Relaxed structures from a DFT study of P on Hf's site in HfZrO4 (P-1)

They can include metastable forms and reference structures, such as a clean host or a free molecule. Learned potentials proposed many of the starting structures, and made any amorphous part.

A periodic cell (Hf11O48PZr12, charge +1), relaxed in r2SCAN:
72
Lattice="-6.0065 5.1987 -5.2178 -6.0416 -5.2094 -5.2139 -3.3502 0.0228 10.493" pbc="T T T"
O -8.598 -0.861 -7.102
Zr -10.312 0.194 -6.628
Hf -7.384 -2.364 -6.285
Hf -7.345 2.835 -6.267
O -9.053 1.719 -5.986
O -10.985 -1.274 -5.278
O -6.505 -4.015 -5.217
O -6.251 1.361 -5.081
O -11.354 1.287 -4.954
O -8.209 -1.691 -4.453
O -8.111 3.519 -4.428
Hf -9.88 -2.802 -4.089
Hf -9.763 2.394 -4.108
Zr -6.918 -0.256 -3.8
Zr -12.095 -0.195 -3.59
O -8.596 0.864 -3.404
O -5.046 -1.968 -3.288
O -10.492 -1.333 -2.677
O -5.322 3.793 -2.685
O -5.789 1.252 -2.478
O -10.868 1.368 -2.395
O -5.989 -4.11 -2.216
O -7.457 -0.981 -1.89
O -2.49 -0.853 -1.803
O -7.729 4.212 -1.812
O -12.769 -0.768 -1.648
Zr -9.285 0.191 -1.49
Zr -4.178 0.27 -1.466
Hf -6.471 2.815 -1.072
Hf -6.485 -2.531 -1.014
O -3.118 1.789 -0.805
O -8.176 -3.556 -0.652
O -8.148 1.682 -0.729
O -4.914 -1.3 -0.22
O -9.993 -1.268 -0.092
O -10.505 1.283 0.153
O -5.385 1.285 0.162
O -7.235 -1.708 0.809
O -7.256 3.54 0.844
O -12.347 -1.692 0.869
Hf -8.936 2.409 1.14
Hf -8.944 -2.785 1.153
Zr -6.054 -0.206 1.519
Zr -0.868 -0.157 1.535
Zr -11.117 -0.225 1.558
O -7.757 0.908 1.834
O -2.629 0.94 1.85
O -12.951 1.121 1.889
O -7.695 -4.136 2.066
O -9.593 -1.31 2.488
O -4.476 -1.336 2.481
O -9.513 3.93 2.573
O -10.102 -3.803 2.737
O -10.073 1.412 2.769
O -4.954 1.376 2.77
O -6.759 -0.897 3.497
Zr -3.346 0.236 3.708
Zr -8.48 0.287 3.753
Zr -8.585 -4.934 3.852
Hf -5.495 -2.352 4.12
Hf -5.574 2.854 4.184
O -7.273 1.781 4.471
O -7.444 -3.242 4.864
O -9.35 -1.078 5.001
O -4.036 -1.259 5.122
O -9.081 3.945 5.204
O -4.476 1.323 5.376
O -6.141 -1.851 6.18
P -7.382 -2.765 6.396
Hf -8.036 2.412 6.38
Zr -5.074 -0.105 6.821
O -6.868 0.838 7.039

A periodic cell (Hf11O48PZr12, charge -1), relaxed in r2SCAN:
72
Lattice="-6.0065 5.1987 -5.2178 -6.0416 -5.2094 -5.2139 -3.3502 0.0228 10.493" pbc="T T T"
O -8.575 -0.871 -7.074
Zr -10.309 0.233 -6.704
Hf -7.385 -2.397 -6.279
Hf -7.346 2.81 -6.277
O -9.064 1.738 -6.011
O -6.468 -4.056 -5.286
O -10.97 -1.264 -5.318
O -6.259 1.316 -5.079
O -11.353 1.29 -5.014
O -8.175 -1.738 -4.424
O -8.074 3.49 -4.41
Hf -9.861 -2.822 -4.136
Hf -9.765 2.387 -4.103
Zr -6.879 -0.296 -3.693
Zr -12.071 -0.212 -3.651
O -8.616 0.875 -3.385
O -10.515 -1.358 -2.712
O -5.304 3.869 -2.726
O -5.437 -1.231 -2.533
O -5.829 1.401 -2.485
O -10.94 1.351 -2.441
O -5.953 -3.991 -2.304
O -7.761 -0.997 -1.807
O -2.505 -0.868 -1.798
O -7.682 4.27 -1.804
O -12.804 -0.871 -1.738
Zr -14.58 0.218 -1.454
Zr -9.345 0.195 -1.497
Zr -4.285 0.184 -1.5
Hf -6.44 -2.394 -1.073
Hf -6.472 2.832 -1.085
O -8.169 1.72 -0.755
O -3.126 1.789 -0.836
O -8.18 -3.508 -0.729
O -10.048 -1.299 -0.089
O -4.873 -1.284 -0.026
O -5.41 1.267 0.143
O -10.467 1.258 0.16
O -7.238 -1.71 0.82
O -7.24 3.504 0.834
O -12.354 -1.735 0.857
Hf -8.949 -2.816 1.101
Hf -8.918 2.376 1.136
Zr -0.851 -0.136 1.511
Zr -11.118 -0.257 1.559
Zr -6.032 -0.23 1.556
O -7.754 0.879 1.844
O -2.642 0.898 1.811
O -12.86 0.97 1.804
O -7.743 -4.238 1.934
O -9.574 -1.358 2.508
O -4.432 -1.361 2.54
O -9.556 3.87 2.552
O -10.121 -3.839 2.691
O -10.063 1.367 2.782
O -4.947 1.353 2.755
O -6.754 -0.924 3.506
Zr -3.332 0.241 3.721
Zr -8.502 0.234 3.781
Hf -5.486 -2.384 4.132
Hf -5.591 2.823 4.161
O -7.287 1.741 4.465
O -7.221 -3.528 4.633
O -4.025 -1.27 5.148
O -9.302 -1.145 5.07
O -9.079 3.916 5.168
O -4.491 1.277 5.351
O -6.226 -1.926 6.119
P -7.515 -2.962 6.207
Hf -8.055 2.409 6.375
Zr -5.148 -0.179 6.799
O -6.904 0.823 7.018

A periodic cell (Hf11O48PZr12, atomic moments summing to 0.7 μB), relaxed in r2SCAN:
72
Lattice="-6.0065 5.1987 -5.2178 -6.0416 -5.2094 -5.2139 -3.3502 0.0228 10.493" pbc="T T T"
O -8.571 -0.849 -7.086
Zr -10.328 0.219 -6.678
Hf -7.376 -2.389 -6.275
Hf -7.355 2.807 -6.28
O -9.072 1.736 -6.022
O -10.973 -1.266 -5.312
O -6.384 -4.014 -5.241
O -6.25 1.302 -5.088
O -11.353 1.287 -5.012
O -8.167 -1.716 -4.442
O -8.076 3.493 -4.419
Hf -9.855 -2.818 -4.134
Hf -9.754 2.385 -4.109
Zr -6.853 -0.299 -3.695
Zr -12.074 -0.207 -3.641
O -8.607 0.878 -3.389
O -10.507 -1.348 -2.709
O -5.304 3.862 -2.721
O -5.376 -1.304 -2.6
O -5.821 1.376 -2.479
O -10.932 1.367 -2.445
O -5.936 -3.991 -2.316
O -7.709 -0.97 -1.806
O -2.495 -0.863 -1.806
O -7.684 4.272 -1.804
O -12.793 -0.837 -1.716
Zr -14.599 0.188 -1.465
Zr -9.334 0.202 -1.51
Zr -4.272 0.183 -1.504
Hf -6.419 -2.396 -1.082
Hf -6.475 2.827 -1.086
O -3.098 1.773 -0.826
O -8.161 -3.502 -0.722
O -8.183 1.73 -0.747
O -10.029 -1.278 -0.083
O -4.876 -1.273 -0.047
O -5.401 1.28 0.143
O -10.508 1.29 0.161
O -7.224 -1.697 0.815
O -7.249 3.516 0.835
O -12.357 -1.704 0.855
Hf -8.917 -2.8 1.107
Hf -8.921 2.379 1.143
Zr -0.848 -0.141 1.515
Zr -11.091 -0.261 1.56
Zr -6.026 -0.214 1.552
O -7.755 0.888 1.846
O -2.622 0.917 1.819
O -12.932 1.029 1.78
O -7.733 -4.221 1.956
O -9.573 -1.347 2.512
O -4.415 -1.347 2.528
O -9.548 3.878 2.55
O -10.121 -3.838 2.71
O -10.073 1.371 2.778
O -4.937 1.364 2.759
O -6.743 -0.914 3.5
Zr -3.322 0.263 3.716
Zr -8.488 0.239 3.781
Hf -5.446 -2.348 4.084
Hf -5.581 2.836 4.163
O -7.278 1.755 4.464
O -7.251 -3.468 4.635
O -9.237 -1.183 5.088
O -4.066 -1.25 5.162
O -9.09 3.913 5.166
O -4.473 1.309 5.36
P -7.412 -2.986 6.128
O -6.336 -1.87 6.122
Hf -8.052 2.416 6.373
Zr -5.13 -0.126 6.819
O -6.893 0.841 7.017

A periodic cell (Hf23O96PZr24, charge +1), relaxed in r2SCAN:
144
Lattice="4.2063 -10.4216 -5.2528 -4.2767 -10.3946 5.2606 -6.9153 -0.0147 -10.4522" pbc="T T T"
Zr -3.58 -10.614 -14.182
O -2.659 -9.324 -12.734
O -4.102 -6.179 -12.379
O -4.4 -11.397 -12.276
Zr -0.976 -10.217 -11.934
Hf -3.172 -12.817 -11.562
Hf -3.172 -7.762 -11.522
O -4.852 -13.929 -11.233
O -4.894 -8.731 -11.214
O -1.599 -11.698 -10.566
O -6.647 -6.512 -10.587
O -6.638 -1.343 -10.56
O -6.725 -11.701 -10.539
O -2.019 -9.15 -10.27
O -3.887 -6.989 -9.664
O -3.906 -12.174 -9.639
P -4.952 -18.416 -9.352
Hf -5.627 -13.25 -9.365
Hf -5.62 -8.056 -9.354
Hf -0.45 -8.04 -9.383
Hf -5.594 -2.826 -9.367
Zr -7.862 -15.893 -9.05
Zr -2.697 -5.454 -8.991
Zr -2.631 -15.758 -8.902
Zr -2.711 -10.662 -8.911
Zr -7.873 -10.631 -8.879
Zr -7.812 -5.424 -8.941
O -4.437 -14.812 -8.678
O 0.7 -9.541 -8.677
O -4.403 -4.337 -8.675
O -5.965 -17.602 -8.552
O -4.449 -9.565 -8.636
O -1.122 -11.794 -7.955
O -6.226 -6.568 -7.956
O -1.124 -6.562 -8.027
O -6.292 -11.803 -7.927
O -6.201 -1.392 -7.945
O -6.702 -14.353 -7.721
O -1.617 -14.276 -7.728
O -1.606 -9.069 -7.708
O -6.74 -9.048 -7.685
O -6.72 -3.869 -7.716
O 1.702 -11.319 -7.07
O -3.41 -6.091 -7.052
O -3.413 -16.486 -7.031
O -3.425 -11.305 -7
O -8.542 -6.128 -6.982
O -8.559 -11.226 -6.923
Zr -0.019 -10.193 -6.751
Zr -5.107 -4.961 -6.757
Zr -5.096 -15.351 -6.707
Zr -5.144 -10.205 -6.723
Hf -7.283 -7.558 -6.355
Hf -2.278 -18.019 -6.32
Hf -7.392 -12.806 -6.298
Hf -2.217 -12.794 -6.293
Hf -2.245 -7.601 -6.33
O 1.111 -8.671 -6.062
O -3.998 -19.105 -6.02
O -9.066 -13.92 -6.024
O -3.953 -13.876 -6.019
O -3.981 -8.668 -6.028
O -3.932 -3.452 -6.042
O -9.231 -8.471 -5.618
O -5.863 -16.917 -5.473
O -5.814 -6.465 -5.36
O -0.696 -6.485 -5.371
O -5.81 -11.697 -5.312
O -0.675 -11.692 -5.337
O -6.275 -14.326 -5.09
O -1.147 -14.336 -5.124
O -6.304 -9.14 -5.107
O -1.186 -9.141 -5.103
O -6.231 -3.909 -5.095
O -1.14 -3.917 -5.118
O -3.036 -17.34 -4.453
O 2.133 -12.154 -4.456
O 2.083 -6.959 -4.475
O -2.99 -1.706 -4.462
O -8.15 -12.115 -4.409
O -3.007 -12.147 -4.417
O -3.006 -6.934 -4.431
O -7.92 -7.078 -4.298
Hf 0.403 -8.051 -4.155
Hf -4.72 -13.226 -4.106
Hf 0.424 -13.22 -4.148
Hf -4.704 -8.021 -4.127
Hf -4.668 -2.8 -4.135
Zr -1.828 -15.847 -3.717
Zr -6.902 -10.657 -3.697
Zr -1.818 -10.632 -3.698
Zr -1.785 -5.433 -3.721
O 1.593 -14.736 -3.456
O -3.558 -14.729 -3.428
O -3.552 -9.523 -3.413
O 1.567 -9.541 -3.423
O -8.722 -9.302 -3.383
O -3.51 -4.315 -3.424
O -0.254 -16.968 -2.797
O -0.247 -11.773 -2.725
O -5.365 -11.747 -2.719
O -5.317 -6.553 -2.727
O -0.189 -6.569 -2.742
O -0.762 -19.459 -2.554
O -0.736 -14.25 -2.502
O -5.866 -14.241 -2.48
O -5.861 -9.051 -2.493
O -0.735 -9.065 -2.483
O -0.633 -3.86 -2.498
O -2.6 -16.518 -1.843
O -7.7 -11.263 -1.843
O -2.551 -11.288 -1.785
O -2.503 -6.096 -1.806
Zr 0.956 -5.021 -1.56
Zr -4.279 -15.39 -1.515
Zr 0.832 -15.374 -1.545
Zr -4.255 -10.17 -1.491
Zr 0.843 -10.231 -1.521
Zr -4.212 -4.991 -1.493
Hf -1.396 -18.025 -1.088
Hf -6.502 -12.772 -1.075
Hf -1.369 -12.792 -1.073
Hf -1.327 -7.598 -1.078
Hf -1.321 -2.392 -1.075
O -3.083 -13.878 -0.777
O -3.036 -8.696 -0.754
O -3.029 -3.474 -0.797
O -0.024 -16.725 -0.284
O -4.929 -11.678 -0.088
O -4.91 -6.482 -0.121
O -0.505 -19.668 -0.01
O -0.286 -14.259 0.128
O -5.383 -9.117 0.122
O -0.206 -3.951 0.099
O -0.285 -9.131 0.154
O -2.157 -12.094 0.84
O -2.085 -6.909 0.797
Hf -3.841 -13.222 1.109
Hf -3.812 -7.998 1.107
Zr -6.055 -10.608 1.545
O -2.632 -14.762 1.775
O -2.585 -9.386 1.994
O -4.453 -11.725 2.546
Zr -3.471 -10.171 3.787

A periodic cell (Hf23O96PZr24, charge -1), relaxed in r2SCAN:
144
Lattice="4.2063 -10.4216 -5.2528 -4.2767 -10.3946 5.2606 -6.9153 -0.0147 -10.4522" pbc="T T T"
Zr -3.564 -10.587 -14.193
O -2.617 -9.22 -12.806
O -4.368 -11.353 -12.27
O -4.43 -6.188 -12.288
Zr -0.974 -10.184 -11.986
Hf -3.178 -12.808 -11.564
Hf -3.123 -7.614 -11.582
O -4.872 -13.905 -11.25
O -4.875 -8.699 -11.254
O -6.722 -11.691 -10.553
O -1.595 -11.694 -10.591
O -6.718 -6.502 -10.561
O -6.647 -1.342 -10.57
O -2.026 -9.141 -10.303
O -3.895 -6.945 -9.67
O -3.9 -12.171 -9.64
P -5.085 -18.608 -9.523
Hf -5.638 -13.234 -9.357
Hf -5.597 -8.036 -9.396
Hf -0.475 -8.034 -9.369
Hf -5.599 -2.828 -9.369
Zr -7.832 -15.903 -8.922
Zr -2.727 -15.828 -8.918
Zr -7.86 -10.632 -8.914
Zr -2.703 -10.646 -8.94
Zr -2.689 -5.45 -8.941
Zr -7.838 -5.437 -8.928
O -4.481 -14.807 -8.695
O 0.683 -9.564 -8.684
O -4.431 -9.543 -8.657
O -4.417 -4.334 -8.654
O -1.131 -11.799 -7.968
O -6.226 -6.563 -7.961
O -6.21 -1.37 -7.959
O -6.261 -11.74 -7.95
O -1.114 -6.581 -7.947
O -6.389 -16.84 -7.765
O -1.656 -14.293 -7.741
O -6.758 -14.211 -7.719
O -6.732 -9.051 -7.725
O -1.612 -9.071 -7.713
O -6.735 -3.861 -7.711
O 1.695 -11.307 -7.058
O -3.45 -16.495 -7.029
O -8.582 -11.291 -7.002
O -3.419 -11.288 -7.011
O -8.549 -6.132 -6.974
O -3.42 -6.09 -7.021
Zr -5.228 -15.438 -6.74
Zr -5.144 -10.205 -6.748
Zr -0.025 -10.195 -6.748
Zr -5.135 -4.969 -6.747
Hf -7.287 -7.591 -6.362
Hf -2.295 -18.019 -6.326
Hf -7.41 -12.796 -6.306
Hf -2.269 -12.819 -6.307
Hf -2.241 -7.602 -6.312
O 1.113 -8.659 -6.063
O -4.011 -19.088 -6.033
O -9.104 -13.897 -5.997
O -3.988 -13.874 -6.041
O -3.969 -8.664 -6.038
O -3.951 -3.461 -6.037
O -9.012 -8.744 -5.838
O -0.721 -16.904 -5.365
O -5.82 -16.91 -5.268
O -5.816 -11.71 -5.335
O -0.693 -11.698 -5.343
O -5.821 -6.481 -5.346
O -0.692 -6.481 -5.341
O -6.314 -14.352 -5.098
O -1.169 -14.342 -5.117
O -6.254 -9.16 -5.12
O -1.182 -9.141 -5.104
O -6.266 -3.93 -5.095
O -1.144 -3.925 -5.12
O -3.027 -17.369 -4.427
O -3.016 -12.16 -4.415
O -8.147 -12.135 -4.4
O 2.125 -12.147 -4.442
O -8.009 -7.15 -4.358
O 2.098 -6.966 -4.442
O -3.009 -6.942 -4.416
O -2.997 -1.736 -4.444
Hf -4.727 -13.254 -4.146
Hf 0.416 -13.224 -4.143
Hf -4.711 -8.029 -4.131
Hf 0.405 -8.031 -4.146
Hf -4.706 -2.815 -4.137
Zr -1.836 -15.856 -3.702
Zr -6.895 -10.669 -3.706
Zr -1.816 -10.643 -3.704
Zr -1.808 -5.423 -3.71
O -8.631 -9.447 -3.458
O -3.57 -14.75 -3.427
O 1.569 -14.747 -3.441
O -3.552 -9.539 -3.428
O 1.564 -9.548 -3.446
O -3.545 -4.323 -3.424
O -0.253 -16.974 -2.761
O -5.354 -11.774 -2.723
O -0.246 -11.78 -2.728
O -5.353 -6.565 -2.726
O -0.254 -6.568 -2.736
O -0.774 -19.451 -2.568
O -5.873 -14.254 -2.477
O -0.746 -14.262 -2.491
O -5.853 -9.058 -2.494
O -0.734 -9.062 -2.49
O -0.719 -3.841 -2.503
O -2.586 -16.506 -1.811
O -7.686 -11.272 -1.816
O -2.546 -11.287 -1.789
O -2.54 -6.082 -1.788
Zr -4.281 -15.395 -1.499
Zr 0.817 -15.391 -1.502
Zr -4.266 -10.185 -1.503
Zr 0.868 -10.195 -1.525
Zr -4.255 -4.984 -1.499
Zr 0.881 -4.991 -1.538
Hf -6.513 -12.778 -1.074
Hf -1.366 -12.799 -1.07
Hf -1.357 -7.595 -1.081
Hf -1.342 -2.385 -1.068
Hf -1.372 -18.013 -1.049
O -3.093 -13.87 -0.786
O -3.071 -8.682 -0.783
O -3.06 -3.465 -0.795
O 0.028 -16.759 -0.194
O -0.479 -19.68 -0.056
O -4.948 -11.678 -0.099
O -0.289 -14.274 0.14
O -5.406 -9.128 0.109
O -0.282 -9.125 0.125
O -0.252 -3.936 0.122
O -2.155 -12.103 0.812
O -2.12 -6.926 0.812
Hf -3.841 -13.23 1.11
Hf -3.843 -8.007 1.1
Zr -6.073 -10.615 1.536
O -2.67 -14.718 1.819
O -2.627 -9.452 1.892
O -4.476 -11.74 2.527
Zr -3.456 -10.192 3.734

A periodic cell (Hf23O96PZr24, atomic moments summing to 0.7 μB), relaxed in r2SCAN:
144
Lattice="4.2063 -10.4216 -5.2528 -4.2767 -10.3946 5.2606 -6.9153 -0.0147 -10.4522" pbc="T T T"
Zr -3.562 -10.592 -14.186
O -2.597 -9.212 -12.818
O -4.356 -11.346 -12.265
O -4.365 -6.152 -12.275
Zr -0.988 -10.194 -11.954
Hf -3.176 -12.809 -11.557
Hf -3.106 -7.616 -11.587
O -4.864 -8.689 -11.263
O -4.864 -13.909 -11.247
O -6.814 -16.821 -10.621
O -6.716 -11.7 -10.551
O -1.594 -11.689 -10.579
O -6.702 -6.501 -10.564
O -6.66 -1.341 -10.568
O -2.028 -9.14 -10.299
O -3.881 -6.948 -9.666
P -4.994 -18.63 -9.601
O -3.9 -12.172 -9.636
Hf -5.636 -13.234 -9.358
Hf -5.58 -8.033 -9.407
Hf -0.473 -8.03 -9.366
Hf -5.595 -2.822 -9.367
Zr -7.806 -15.911 -8.923
Zr -2.7 -15.778 -8.89
Zr -7.855 -10.631 -8.915
Zr -2.703 -10.647 -8.928
Zr -7.831 -5.429 -8.935
Zr -2.685 -5.445 -8.942
O -4.465 -14.796 -8.688
O 0.683 -9.559 -8.68
O -4.434 -9.549 -8.656
O -4.408 -4.32 -8.65
O -1.128 -11.8 -7.957
O -6.205 -6.555 -7.962
O -6.203 -1.365 -7.953
O -6.268 -11.746 -7.943
O -1.113 -6.577 -7.948
O -6.325 -16.911 -7.827
O -1.648 -14.292 -7.734
O -6.749 -14.231 -7.715
O -1.611 -9.069 -7.708
O -6.728 -9.039 -7.727
O -6.728 -3.857 -7.708
O 1.701 -11.309 -7.058
O -3.439 -16.491 -7.027
O -8.575 -11.267 -6.987
O -3.422 -11.286 -7.003
O -8.532 -6.133 -6.981
O -3.42 -6.085 -7.018
Zr -5.219 -15.441 -6.742
Zr -5.143 -10.202 -6.745
Zr -0.02 -10.193 -6.742
Zr -5.121 -4.951 -6.745
Hf -7.243 -7.561 -6.402
Hf -2.292 -18.018 -6.314
Hf -7.404 -12.795 -6.303
Hf -2.264 -12.815 -6.294
Hf -2.241 -7.599 -6.31
O 1.143 -8.673 -6.05
O -4.012 -19.089 -6.036
O -9.101 -13.88 -5.997
O -3.982 -13.883 -6.035
O -3.987 -8.653 -6.033
O -3.944 -3.447 -6.037
O -9.037 -8.696 -5.849
O -0.712 -16.904 -5.355
O -5.82 -16.902 -5.281
O -5.81 -11.697 -5.325
O -0.688 -11.695 -5.336
O -5.856 -6.466 -5.324
O -0.687 -6.484 -5.34
O -6.312 -14.341 -5.097
O -1.164 -14.342 -5.112
O -6.293 -9.133 -5.111
O -1.173 -9.136 -5.104
O -6.251 -3.913 -5.089
O -1.141 -3.923 -5.121
O -2.994 -1.722 -4.451
O -3.025 -17.368 -4.42
O -3.012 -12.158 -4.412
O -8.152 -12.106 -4.404
O 2.128 -12.148 -4.437
O -8.114 -7.091 -4.354
O 2.12 -6.965 -4.438
O -3.012 -6.936 -4.416
Hf -4.717 -13.261 -4.142
Hf 0.418 -13.224 -4.135
Hf -4.707 -8.025 -4.121
Hf 0.416 -8.03 -4.145
Hf -4.69 -2.805 -4.129
Zr -1.828 -15.855 -3.695
Zr -6.873 -10.677 -3.701
Zr -1.809 -10.639 -3.7
Zr -1.799 -5.423 -3.708
O -8.699 -9.395 -3.473
O -3.561 -14.753 -3.42
O 1.577 -14.748 -3.436
O -3.553 -9.535 -3.424
O 1.576 -9.546 -3.443
O -3.537 -4.319 -3.418
O -0.242 -16.978 -2.747
O -5.355 -11.769 -2.726
O -0.241 -11.776 -2.723
O -5.349 -6.564 -2.719
O -0.234 -6.564 -2.734
O -0.774 -19.46 -2.548
O -0.735 -14.264 -2.487
O -5.864 -14.249 -2.475
O -5.862 -9.057 -2.492
O -0.726 -9.06 -2.492
O -0.707 -3.842 -2.503
O -2.566 -16.504 -1.794
O -7.69 -11.252 -1.832
O -2.543 -11.288 -1.787
O -2.53 -6.086 -1.79
Zr -4.274 -15.396 -1.494
Zr 0.828 -15.398 -1.499
Zr -4.256 -10.18 -1.495
Zr 0.872 -10.195 -1.524
Zr -4.242 -4.99 -1.489
Zr 0.899 -4.989 -1.541
Hf -6.506 -12.772 -1.076
Hf -1.361 -12.8 -1.07
Hf -1.343 -7.594 -1.08
Hf -1.347 -2.395 -1.066
Hf -1.355 -18.013 -1.041
O -3.086 -13.87 -0.783
O -3.058 -8.685 -0.773
O -3.055 -3.471 -0.786
O -4.943 -11.675 -0.1
O -0.387 -19.643 -0.01
O -0.281 -14.297 0.136
O -5.396 -9.122 0.118
O -0.269 -9.128 0.123
O -0.241 -3.935 0.12
O -2.148 -12.102 0.818
O -2.109 -6.922 0.81
Hf -3.832 -13.238 1.109
Hf -3.83 -8.004 1.106
Zr -6.074 -10.609 1.536
O -2.657 -14.724 1.818
O -2.619 -9.445 1.906
O -4.471 -11.741 2.526
Zr -3.475 -10.229 3.716

A periodic cell (Hf11O48PZr12, charge +1), relaxed in r2SCAN:
72
Lattice="-6.0065 5.1987 -5.2178 -6.0416 -5.2094 -5.2139 -3.3502 0.0228 10.493" pbc="T T T"
O -8.612 -0.876 -7.137
Zr -10.308 0.231 -6.648
Hf -7.389 -2.28 -6.343
Hf -7.346 2.826 -6.281
O -9.035 1.701 -5.984
O -10.954 -1.28 -5.304
O -6.237 1.362 -5.083
O -11.336 1.301 -4.964
O -5.929 -3.736 -4.818
O -8.186 -1.659 -4.494
O -8.121 3.546 -4.449
Hf -9.835 -2.809 -4.085
Hf -9.746 2.38 -4.095
Zr -6.858 -0.291 -3.782
Zr -12.057 -0.211 -3.646
O -8.566 0.878 -3.394
O -5.232 -1.924 -3.185
O -10.469 -1.348 -2.695
O -5.341 3.773 -2.701
O -5.778 1.234 -2.463
O -10.881 1.348 -2.407
O -6.032 -4.165 -2.141
O -7.512 -0.972 -1.886
O -2.54 -0.922 -1.848
O -7.739 4.192 -1.83
O -12.779 -0.849 -1.74
Zr -9.286 0.194 -1.507
Zr -4.17 0.265 -1.453
Zr -14.491 0.251 -1.4
Hf -6.49 -2.508 -1.055
Hf -6.464 2.798 -1.072
O -8.217 -3.524 -0.687
O -8.14 1.677 -0.735
O -2.971 1.688 -0.733
O -4.932 -1.285 -0.22
O -10.026 -1.265 -0.101
O -10.499 1.301 0.154
O -5.334 1.302 0.161
O -7.254 -1.714 0.789
O -12.397 -1.639 0.815
O -7.253 3.54 0.796
Hf -8.932 2.407 1.127
Hf -8.951 -2.812 1.158
Zr -11.156 -0.187 1.506
Zr -6.049 -0.232 1.498
Zr -0.857 -0.171 1.591
O -7.736 0.93 1.823
O -13.08 1.126 1.827
O -2.578 0.955 1.873
O -7.711 -4.21 1.966
O -9.636 -1.312 2.452
O -4.468 -1.338 2.47
O -9.548 3.895 2.543
O -10.078 1.391 2.76
O -4.923 1.361 2.78
O -10.073 -3.844 2.889
O -6.774 -0.896 3.422
Zr -3.358 0.223 3.73
Zr -8.461 0.294 3.721
Hf -5.547 -2.368 4.123
Hf -5.553 2.838 4.174
O -7.26 1.762 4.481
O -7.295 -3.38 4.647
O -9.28 -1.099 4.978
O -4.111 -1.274 5.149
O -9.153 4.028 5.173
O -4.491 1.3 5.435
O -6.49 -1.809 6.06
P -7.778 -2.885 6.236
Hf -8.03 2.408 6.371
Zr -5.168 -0.223 6.8
O -6.832 0.926 7.096

A periodic cell (Hf11O48PZr12, charge +1), relaxed in HSE06:
72
Lattice="-6.0065 5.1987 -5.2178 -6.0416 -5.2094 -5.2139 -3.3502 0.0228 10.493" pbc="T T T"
O -8.608 -0.853 -7.118
Zr -10.313 0.191 -6.631
Hf -7.385 -2.363 -6.287
Hf -7.35 2.834 -6.268
O -9.058 1.702 -5.977
O -10.986 -1.266 -5.281
O -6.507 -4.036 -5.226
O -6.249 1.358 -5.076
O -11.356 1.278 -4.952
O -8.208 -1.676 -4.461
O -8.108 3.53 -4.432
Hf -9.879 -2.801 -4.083
Hf -9.761 2.393 -4.107
Zr -6.924 -0.25 -3.801
Zr -12.1 -0.191 -3.584
O -8.586 0.867 -3.389
O -5.043 -1.978 -3.307
O -10.505 -1.323 -2.678
O -5.335 3.796 -2.687
O -5.776 1.234 -2.476
O -10.858 1.361 -2.393
O -5.975 -4.126 -2.218
O -7.468 -0.983 -1.908
O -2.497 -0.849 -1.809
O -7.742 4.209 -1.825
O -12.785 -0.774 -1.662
Zr -9.284 0.192 -1.495
Zr -4.172 0.273 -1.464
Hf -6.474 2.815 -1.072
Hf -6.482 -2.528 -1.026
O -3.123 1.784 -0.799
O -8.173 -3.571 -0.651
O -8.153 1.669 -0.725
O -4.914 -1.29 -0.228
O -9.991 -1.26 -0.097
O -10.505 1.276 0.158
O -5.381 1.276 0.171
O -7.228 -1.697 0.8
O -7.254 3.554 0.84
O -12.341 -1.675 0.862
Hf -8.936 2.409 1.14
Hf -8.937 -2.788 1.151
Zr -6.059 -0.206 1.524
Zr -0.869 -0.157 1.537
Zr -11.116 -0.222 1.559
O -7.743 0.914 1.848
O -2.614 0.942 1.864
O -12.94 1.137 1.897
O -7.678 -4.127 2.09
O -9.604 -1.301 2.483
O -4.49 -1.329 2.48
O -9.524 3.941 2.574
O -10.089 -3.815 2.736
O -10.061 1.404 2.77
O -4.939 1.365 2.774
O -6.779 -0.9 3.485
Zr -3.342 0.231 3.705
Zr -8.479 0.289 3.75
Zr -8.588 -4.941 3.849
Hf -5.507 -2.354 4.119
Hf -5.574 2.854 4.185
O -7.276 1.768 4.477
O -7.453 -3.246 4.886
O -9.361 -1.056 4.997
O -4.047 -1.251 5.117
O -9.083 3.95 5.201
O -4.471 1.313 5.381
O -6.142 -1.849 6.186
P -7.372 -2.766 6.398
Hf -8.031 2.41 6.384
Zr -5.076 -0.104 6.828
O -6.85 0.843 7.054
